Relaxed structures from a DFT study of the etch step (*O)2GeF2 + HCl(g) → (*O)GeClF2 + *OH (HCl breaking the Ge-O back bond; once the site has reacted with 1 HF; Ge in place of the reacting Si atom) on α-cristobalite SiO2(101) with 4.9 single silanols per nm²

They can include metastable forms, forms that only their symmetry keeps from distorting, and reference structures, such as a clean host or a free molecule. Many lattices were held, and may come from another functional. Learned potentials proposed many of the starting structures, and made any amorphous part.

A slab (1 Cl, 2 F, 1 Ge, 17 H, 63 O and 31 Si atoms), relaxed in r2SCAN+rVV10 with the first 40 atoms held:
115
Lattice="12.8567 0 0 -2.0524 12.6918 0 0 0 25" pbc="T T F"
H 7.08 2.814 6
H 3.353 5.987 6
H -0.375 9.16 6
H 8.755 12.333 6
H 1.73 0.184 6.474
H 10.859 3.357 6.474
H 7.132 6.53 6.474
H 3.405 9.703 6.474
O 5.86 1.102 7.332
O 2.133 4.275 7.332
O 11.262 7.448 7.332
O 7.535 10.621 7.332
Si 6.589 2.542 7.355
Si 2.862 5.715 7.355
Si -0.866 8.888 7.355
Si 8.264 12.061 7.355
Si 2.254 0.295 7.843
O 9.267 0.518 7.774
Si 11.383 3.467 7.843
O 5.539 3.691 7.774
Si 7.656 6.64 7.843
O 1.812 6.864 7.774
Si 3.929 9.813 7.843
O 10.941 10.037 7.774
O 0 2.816 7.898
O 9.129 5.989 7.898
O 5.402 9.162 7.898
O 1.675 12.335 7.898
Si 5.232 0.017 8.345
O 2.383 1.84 8.29
Si 1.505 3.19 8.345
O 11.512 5.013 8.29
Si 10.634 6.363 8.345
O 7.785 8.186 8.29
Si 6.907 9.536 8.345
O 4.058 11.358 8.29
O 7.806 2.577 8.414
O 4.078 5.75 8.414
O 0.351 8.923 8.414
O 9.481 12.096 8.414
Si 10.78 11.238 8.848
Si 9.105 1.717 8.853
O 10.408 2.669 8.872
Si 5.377 4.892 8.854
O 6.677 5.853 8.863
Si 1.649 8.064 8.855
O 2.954 9.023 8.865
O -0.771 12.189 8.864
O 1.551 3.896 9.788
O 10.632 7.031 9.815
O 6.947 10.157 9.831
O 5.28 0.618 9.851
O 8.904 1.082 10.345
O 5.194 4.307 10.344
O 10.554 10.666 10.337
O 1.448 7.5 10.353
H 5.625 12.038 10.723
O 0.186 2.188 11.175
Si 0.898 3.64 11.234
Si 4.584 0.44 11.306
O 9.166 5.432 11.265
Si 9.981 6.83 11.279
Si 6.308 9.99 11.297
O 1.765 11.706 11.297
O 5.368 8.691 11.395
O 5.398 11.399 11.423
O 3.583 1.676 11.596
O -0.164 4.807 11.57
O 8.995 8.062 11.632
Si 9.495 1.391 11.849
Si -1.759 10.887 11.847
Si 5.689 4.556 11.87
Si 1.933 7.688 11.889
O 10.98 0.797 12.013
O -0.311 10.195 12.006
O 9.571 2.978 12.09
O 7.155 3.928 12.104
O 3.408 7.069 12.091
O 5.805 6.144 12.174
O -1.563 12.454 12.187
Si 12.525 1.147 12.309
O 2.066 3.701 12.342
O 2.058 9.25 12.295
Si 8.7 4.319 12.354
O 11.169 6.815 12.373
Si 4.935 7.482 12.414
O 7.449 10.016 12.417
Si 1.205 10.622 12.367
O 5.702 0.523 12.471
Si 3.359 2.814 12.746
Si -0.394 5.918 12.734
O 4.649 3.788 12.841
O 0.892 6.898 12.84
Si 8.794 9.174 12.806
O 8.573 0.632 12.929
O 10.051 10.186 12.853
Ge 5.028 12.5 13.226
O -0.124 1.826 13.773
F 4.95 10.852 13.784
O 1.374 11.365 13.795
O 8.89 4.869 13.86
O 5.231 7.953 13.935
H 0.785 1.812 14.118
O -0.756 5.181 14.136
O 2.913 2.164 14.158
H 9.788 5.026 14.181
H 5.035 8.87 14.161
H -0.396 4.299 14.289
O 8.65 8.525 14.272
H 7.873 7.986 14.459
H 1.191 10.926 14.628
H 3.481 1.6 14.705
F 6.83 0.441 14.844
H 5.448 0.38 15.815
Cl 4.33 0.453 16.486

A slab (1 Cl, 2 F, 1 Ge, 17 H, 63 O and 31 Si atoms), relaxed in r2SCAN+rVV10 with the first 40 atoms held:
115
Lattice="12.8567 0 0 -2.0524 12.6918 0 0 0 25" pbc="T T F"
H 7.08 2.814 6
H 3.353 5.987 6
H -0.375 9.16 6
H 8.755 12.333 6
H 1.73 0.184 6.474
H 10.859 3.357 6.474
H 7.132 6.53 6.474
H 3.405 9.703 6.474
O 5.86 1.102 7.332
O 2.133 4.275 7.332
O 11.262 7.448 7.332
O 7.535 10.621 7.332
Si 6.589 2.542 7.355
Si 2.862 5.715 7.355
Si -0.866 8.888 7.355
Si 8.264 12.061 7.355
Si 2.254 0.295 7.843
O 9.267 0.518 7.774
Si 11.383 3.467 7.843
O 5.539 3.691 7.774
Si 7.656 6.64 7.843
O 1.812 6.864 7.774
Si 3.929 9.813 7.843
O 10.941 10.037 7.774
O 0 2.816 7.898
O 9.129 5.989 7.898
O 5.402 9.162 7.898
O 1.675 12.335 7.898
Si 5.232 0.017 8.345
O 2.383 1.84 8.29
Si 1.505 3.19 8.345
O 11.512 5.013 8.29
Si 10.634 6.363 8.345
O 7.785 8.186 8.29
Si 6.907 9.536 8.345
O 4.058 11.358 8.29
O 7.806 2.577 8.414
O 4.078 5.75 8.414
O 0.351 8.923 8.414
O 9.481 12.096 8.414
Si 9.108 1.722 8.847
Si 5.381 4.895 8.846
O 10.408 2.674 8.868
O 6.679 5.853 8.86
Si 1.65 8.064 8.853
O 2.953 9.021 8.862
Si 10.777 11.236 8.854
O -0.778 12.192 8.861
O 1.527 3.836 9.824
O 10.665 7.061 9.798
O 6.97 10.149 9.83
O 5.24 0.61 9.858
O 5.218 4.297 10.334
O 1.463 7.469 10.342
O 10.535 10.674 10.347
O 8.925 1.133 10.358
H 5.598 12.109 10.892
O 9.055 5.563 11.193
Si 9.948 6.91 11.228
Si 6.214 10.023 11.249
O 1.495 11.771 11.179
Si 4.476 0.41 11.28
O 0.016 2.25 11.26
Si 0.845 3.642 11.27
O 5.32 8.688 11.327
O 5.248 11.334 11.359
O 8.988 8.166 11.54
O 3.61 1.731 11.616
O -0.145 4.883 11.574
Si 9.42 1.559 11.856
Si 5.676 4.622 11.854
Si 1.898 7.759 11.88
Si 10.989 10.917 11.884
O 9.597 3.15 12.013
O 5.777 6.212 12.101
O 1.987 9.347 12.147
O -0.442 10.216 12.132
O 10.828 0.868 12.209
O 7.141 4.014 12.17
O 3.355 7.145 12.192
O -1.705 12.494 12.196
Si 8.684 4.455 12.313
Si 1.09 10.681 12.326
H 4.145 12.213 12.289
Si 12.404 1.186 12.395
O 1.99 3.629 12.412
O 11.092 6.842 12.368
Si 4.902 7.539 12.406
O 7.327 10.045 12.415
O 5.526 0.207 12.511
Si -0.429 5.997 12.72
Si 8.67 9.206 12.745
O 8.249 0.989 12.816
Si 3.372 2.86 12.76
O 4.6 3.908 12.818
O 0.821 7.013 12.834
O 9.9 10.245 12.873
O 8.98 5.036 13.801
O 1.261 11.317 13.806
O -0.18 1.819 13.867
O 5.147 8.064 13.914
H 2.083 11.796 13.961
H 9.902 5.001 14.103
O -0.81 5.262 14.125
O 8.324 8.412 14.121
H 0.696 1.681 14.25
O 3.13 2.198 14.223
H 6.062 8.193 14.198
H 8.766 7.574 14.299
Ge 7.628 0.972 14.418
H -0.34 4.453 14.359
F 6.282 2.013 14.633
H 3.919 2 14.738
Cl 5.095 11.73 15.057
F 8.826 1.64 15.44

A slab (1 Cl, 2 F, 1 Ge, 17 H, 63 O and 31 Si atoms), relaxed in r2SCAN+rVV10 with the first 40 atoms held:
115
Lattice="12.8567 0 0 -2.0524 12.6918 0 0 0 25" pbc="T T F"
H 7.08 2.814 6
H 3.353 5.987 6
H -0.375 9.16 6
H 8.755 12.333 6
H 1.73 0.184 6.474
H 10.859 3.357 6.474
H 7.132 6.53 6.474
H 3.405 9.703 6.474
O 5.86 1.102 7.332
O 2.133 4.275 7.332
O 11.262 7.448 7.332
O 7.535 10.621 7.332
Si 6.589 2.542 7.355
Si 2.862 5.715 7.355
Si -0.866 8.888 7.355
Si 8.264 12.061 7.355
Si 2.254 0.295 7.843
O 9.267 0.518 7.774
Si 11.383 3.467 7.843
O 5.539 3.691 7.774
Si 7.656 6.64 7.843
O 1.812 6.864 7.774
Si 3.929 9.813 7.843
O 10.941 10.037 7.774
O 0 2.816 7.898
O 9.129 5.989 7.898
O 5.402 9.162 7.898
O 1.675 12.335 7.898
Si 5.232 0.017 8.345
O 2.383 1.84 8.29
Si 1.505 3.19 8.345
O 11.512 5.013 8.29
Si 10.634 6.363 8.345
O 7.785 8.186 8.29
Si 6.907 9.536 8.345
O 4.058 11.358 8.29
O 7.806 2.577 8.414
O 4.078 5.75 8.414
O 0.351 8.923 8.414
O 9.481 12.096 8.414
Si 9.106 1.721 8.847
O 10.409 2.673 8.869
Si 5.378 4.892 8.854
O 6.679 5.85 8.862
Si 1.651 8.065 8.854
O 2.954 9.021 8.864
Si 10.779 11.238 8.852
O -0.775 12.193 8.863
O 1.539 3.881 9.8
O 10.645 7.043 9.809
O 6.941 10.152 9.831
O 5.265 0.603 9.855
O 5.205 4.293 10.343
O 1.453 7.487 10.349
O 10.554 10.676 10.347
O 8.918 1.124 10.352
H 5.414 11.992 10.888
O 0.13 2.222 11.215
Si 0.874 3.66 11.247
O 9.083 5.503 11.224
Si 9.942 6.875 11.247
O 1.604 11.719 11.215
Si 4.493 0.42 11.271
O 5.412 8.576 11.34
Si 6.205 9.978 11.259
O 5.159 11.22 11.414
O 3.511 1.689 11.503
O -0.17 4.851 11.566
O 8.976 8.125 11.574
Si 9.486 1.485 11.834
Si 5.67 4.531 11.879
Si 1.912 7.72 11.888
Si 11.033 10.905 11.878
O 10.933 0.842 12.102
O 9.601 3.073 12.061
O -0.389 10.211 12.112
O 7.15 3.939 12.151
O 5.76 6.106 12.208
O 3.369 7.089 12.152
O 2.026 9.295 12.23
O -1.619 12.475 12.207
Si 8.687 4.385 12.331
Si 1.146 10.644 12.348
Si 12.491 1.176 12.352
O 2.032 3.704 12.375
O 11.101 6.827 12.377
Si 4.913 7.467 12.426
O 7.347 10.06 12.402
O 5.511 0.45 12.532
H 4.142 12.452 12.528
Si 3.326 2.779 12.695
Si -0.43 5.964 12.719
Si 8.684 9.212 12.75
O 4.621 3.738 12.823
O 0.835 6.962 12.833
O 8.434 0.796 12.863
O 9.941 10.224 12.854
O -0.137 1.843 13.818
O 8.964 4.968 13.823
O 1.306 11.31 13.828
O 5.086 8.034 13.929
H 0.775 1.811 14.149
O 2.941 2.018 14.086
H 9.891 4.974 14.109
O -0.806 5.221 14.122
O 8.334 8.458 14.146
H 3.359 1.162 14.241
H 5.981 8.227 14.236
H 2.165 11.207 14.249
H -0.371 4.383 14.317
H 8.783 7.63 14.349
Ge 8.475 0.13 14.451
F 5.151 11.675 14.51
F 7.866 11.964 14.751
Cl 8.194 1.574 15.934

A slab (1 Cl, 2 F, 1 Ge, 17 H, 63 O and 31 Si atoms), relaxed in r2SCAN+rVV10 with the first 40 atoms held:
115
Lattice="12.8567 0 0 -2.0524 12.6918 0 0 0 25" pbc="T T F"
H 7.08 2.814 6
H 3.353 5.987 6
H -0.375 9.16 6
H 8.755 12.333 6
H 1.73 0.184 6.474
H 10.859 3.357 6.474
H 7.132 6.53 6.474
H 3.405 9.703 6.474
O 5.86 1.102 7.332
O 2.133 4.275 7.332
O 11.262 7.448 7.332
O 7.535 10.621 7.332
Si 6.589 2.542 7.355
Si 2.862 5.715 7.355
Si -0.866 8.888 7.355
Si 8.264 12.061 7.355
Si 2.254 0.295 7.843
O 9.267 0.518 7.774
Si 11.383 3.467 7.843
O 5.539 3.691 7.774
Si 7.656 6.64 7.843
O 1.812 6.864 7.774
Si 3.929 9.813 7.843
O 10.941 10.037 7.774
O 0 2.816 7.898
O 9.129 5.989 7.898
O 5.402 9.162 7.898
O 1.675 12.335 7.898
Si 5.232 0.017 8.345
O 2.383 1.84 8.29
Si 1.505 3.19 8.345
O 11.512 5.013 8.29
Si 10.634 6.363 8.345
O 7.785 8.186 8.29
Si 6.907 9.536 8.345
O 4.058 11.358 8.29
O 7.806 2.577 8.414
O 4.078 5.75 8.414
O 0.351 8.923 8.414
O 9.481 12.096 8.414
Si 9.106 1.721 8.847
Si 10.777 11.237 8.849
O 10.409 2.673 8.869
Si 5.379 4.892 8.853
O 6.679 5.85 8.862
Si 1.651 8.065 8.854
O 2.954 9.021 8.865
O -0.774 12.19 8.864
O 1.545 3.88 9.802
O 10.653 7.043 9.808
O 6.936 10.155 9.83
O 5.266 0.595 9.857
O 5.208 4.293 10.342
O 10.534 10.669 10.339
O 8.924 1.13 10.355
O 1.452 7.493 10.351
H 5.406 12.01 10.998
O 0.167 2.195 11.214
O 9.102 5.482 11.211
Si 9.952 6.859 11.245
Si 4.511 0.436 11.285
Si 0.889 3.644 11.25
O 5.427 8.568 11.344
Si 6.211 9.976 11.265
O 1.622 11.734 11.269
O 3.524 1.709 11.487
O 5.148 11.195 11.451
O -0.17 4.821 11.572
O 8.977 8.1 11.576
Si 9.507 1.478 11.832
Si 5.682 4.53 11.876
Si 1.916 7.707 11.891
Si 11.042 10.876 11.861
O -0.379 10.168 12.045
O 10.957 0.836 12.084
O 9.616 3.064 12.082
O 7.161 3.933 12.142
O 3.377 7.079 12.141
O 5.775 6.104 12.207
O -1.603 12.442 12.207
Si 12.517 1.149 12.346
Si 8.697 4.377 12.328
O 2.019 9.276 12.27
O 2.041 3.699 12.385
O 11.111 6.809 12.375
Si 4.92 7.46 12.424
O 7.368 10.056 12.395
Si 1.142 10.63 12.352
O 5.53 0.518 12.539
Si 3.343 2.781 12.694
Si -0.425 5.942 12.719
Si 8.693 9.193 12.747
H 4.072 12.456 12.664
O 4.634 3.745 12.827
O 0.846 6.935 12.833
O 8.472 0.771 12.866
O 9.966 10.188 12.853
O -0.113 1.811 13.816
O 8.965 4.982 13.814
O 1.3 11.334 13.813
O 5.079 8.019 13.932
H 0.8 1.776 14.145
O 2.975 2.007 14.082
H 9.889 4.976 14.11
O -0.8 5.207 14.127
O 8.342 8.44 14.145
H 5.969 8.232 14.239
H 3.467 1.196 14.261
H -0.363 4.369 14.322
H 8.739 7.578 14.311
Ge 8.581 0.143 14.467
H 1.446 10.759 14.569
F 5.249 11.709 14.606
F 7.979 11.973 14.726
Cl 8.387 1.629 15.926

A slab (1 Cl, 2 F, 1 Ge, 17 H, 63 O and 31 Si atoms), relaxed in r2SCAN+rVV10 with the first 40 atoms held:
115
Lattice="12.8567 0 0 -2.0524 12.6918 0 0 0 25" pbc="T T F"
H 7.08 2.814 6
H 3.353 5.987 6
H -0.375 9.16 6
H 8.755 12.333 6
H 1.73 0.184 6.474
H 10.859 3.357 6.474
H 7.132 6.53 6.474
H 3.405 9.703 6.474
O 5.86 1.102 7.332
O 2.133 4.275 7.332
O 11.262 7.448 7.332
O 7.535 10.621 7.332
Si 6.589 2.542 7.355
Si 2.862 5.715 7.355
Si -0.866 8.888 7.355
Si 8.264 12.061 7.355
Si 2.254 0.294 7.843
O 9.266 0.518 7.774
Si 11.383 3.467 7.843
O 5.539 3.691 7.774
Si 7.656 6.64 7.843
O 1.812 6.864 7.774
Si 3.929 9.813 7.843
O 10.942 10.037 7.774
O 0 2.816 7.898
O 9.129 5.989 7.898
O 5.402 9.162 7.898
O 1.675 12.335 7.898
Si 5.232 0.017 8.345
O 2.383 1.84 8.29
Si 1.505 3.19 8.345
O 11.512 5.013 8.29
Si 10.634 6.363 8.345
O 7.785 8.186 8.29
Si 6.907 9.536 8.345
O 4.058 11.358 8.29
O 7.806 2.577 8.414
O 4.078 5.75 8.414
O 0.351 8.923 8.414
O 9.48 12.096 8.414
Si 9.107 1.721 8.846
Si 10.778 11.238 8.848
O 10.409 2.675 8.868
Si 5.379 4.891 8.857
O 6.682 5.846 8.865
Si 1.65 8.066 8.853
O 2.956 9.018 8.868
O -0.773 12.19 8.867
O 5.261 0.629 9.839
O 1.549 3.855 9.814
O 10.66 7.02 9.818
O 6.897 10.175 9.827
O 10.543 10.66 10.337
O 8.936 1.146 10.352
O 5.203 4.302 10.353
O 1.441 7.502 10.353
O 0.177 2.14 11.219
O 9.17 5.395 11.226
O 5.654 8.332 11.249
Si 4.577 0.403 11.282
Si 0.905 3.586 11.261
Si 9.991 6.792 11.263
Si 6.248 9.845 11.265
O 1.761 11.661 11.295
O 3.474 1.569 11.54
O -0.154 4.757 11.602
O 8.996 8.009 11.615
O 5.079 10.928 11.555
Si 9.521 1.412 11.829
Si 5.693 4.435 11.894
Si 1.954 7.668 11.881
Si 11.078 10.836 11.853
O 3.435 7.055 12.042
O -0.325 10.149 11.999
O 10.967 0.762 12.081
O 7.187 3.845 12.097
O 9.634 2.983 12.168
O -1.583 12.395 12.235
H 6.596 0.483 12.284
Si 8.713 4.306 12.339
O 2.051 9.222 12.329
Si 12.524 1.097 12.353
O 2.064 3.629 12.391
O 5.773 5.973 12.363
O 11.164 6.768 12.38
Si 4.981 7.378 12.38
O 7.423 9.996 12.378
Si 1.19 10.589 12.357
H 4.655 10.866 12.42
O 5.651 0.541 12.484
Si 3.338 2.679 12.715
Si -0.379 5.893 12.737
O 8.47 0.664 12.841
O 4.664 3.595 12.817
O 0.914 6.862 12.83
Si 8.74 9.133 12.759
O 10.028 10.109 12.845
O -0.124 1.765 13.823
O 8.926 4.939 13.825
O 5.064 8.099 13.829
O 1.304 11.32 13.814
O 2.954 1.946 14.123
H 9.84 4.93 14.148
H 0.788 1.742 14.154
O -0.752 5.187 14.16
H 5.942 8.283 14.188
O 8.384 8.421 14.178
H 3.379 1.096 14.291
H 8.743 7.542 14.343
H -0.328 4.345 14.359
Ge 6.598 12.614 14.393
F 5.445 11.349 14.459
H 1.271 10.761 14.594
F 8.131 11.898 14.615
Cl 8.291 1.276 15.945
